Monoclinic MgYCuAsP from first principles

MgYCuAsP was derived from MgYCuP2 (P3m1; itself a constructed crystal) by replacing 50% of the P by As in an ordered pattern.

r2SCAN: meta-GGA DFT (our DFT code), gave the structure
HSE06: hybrid DFT (our DFT code), relaxed for itself
PBEsol: plane-wave DFT (our DFT code), relaxed for itself

Computing times, on virtual CPUs of a shared Intel Xeon server
Method | k-points | One run
r2SCAN (our DFT code) | 6×6×6 | 2.5 min on 2 CPUs
PBEsol (our DFT code) | 6×6×6 | 3.2 min on 1 CPU
r2SCAN+D3(BJ)-ATM (our DFT code) | 6×6×6 | 1.8 min on 2 CPUs
MS-PBEl (VASP) | 6×6×6 | not given
HSE12+SOC (our DFT code) | 4×4×4 | 5.4 min on 16 CPUs
HSE06 (our DFT code) | 4×4×4 | 3.1 min on 2 CPUs
One run is the wall time to compute the 10-atom cell from scratch, at fixed geometry with those k-points, plus any analysis of its bands, orbitals and charges, which differs between methods. Semilocal runs correct the energies, forces and stresses of HSE12+SOC (our DFT code) and HSE06 (our DFT code) for a coarse k-mesh, and a single run's time leaves them out.

The formation energy's elemental references include orthorhombic P. The HSE06 k-mesh is coarse, which can put its gap about 0.05 eV off.

The crystal is monoclinic (Cm). Its primitive cell in fractional coordinates:
a, b, c = 4.079, 7.076, 7.993 Å; α, β, γ = 116.38°, 104.78°, 90°
Mg 0.8012 0.1467 0.6024
Mg 0.2989 0.6199 0.5979
As 0.6165 0.9506 0.2329
As 0.3682 0.0329 0.7365
P 0.116 0.4492 0.232
P 0.8765 0.5452 0.753
Cu 0.1668 0.8203 0.3336
Cu 0.653 0.3315 0.3061
Y 0.9987 0.9991 0.9974
Y 0.5007 0.5013 0.0014

Property | r2SCAN | HSE06 | PBEsol
Band gap (eV) | 0.28 | 0.74 | 0.00
Formation energy (eV/atom) | −1.027 | −1.037 | −0.879
Volume per atom (Å³) | 19.81 | 19.88 | 19.28
Bulk modulus (GPa) | n/a | n/a | 73
Harmonic-mean hole mass (m_e) | n/a | 0.24 | n/a
Shear modulus (GPa) | n/a | n/a | 43

The r2SCAN gap is so narrow that the bands may be crossed or inverted.

At 0 K, r2SCAN finds no imaginary vibration at the zone centre. Its r2SCAN energy of mixing from MgYCuP2 and MgYCuAs2 in the P3m1 structure is +3 meV/atom.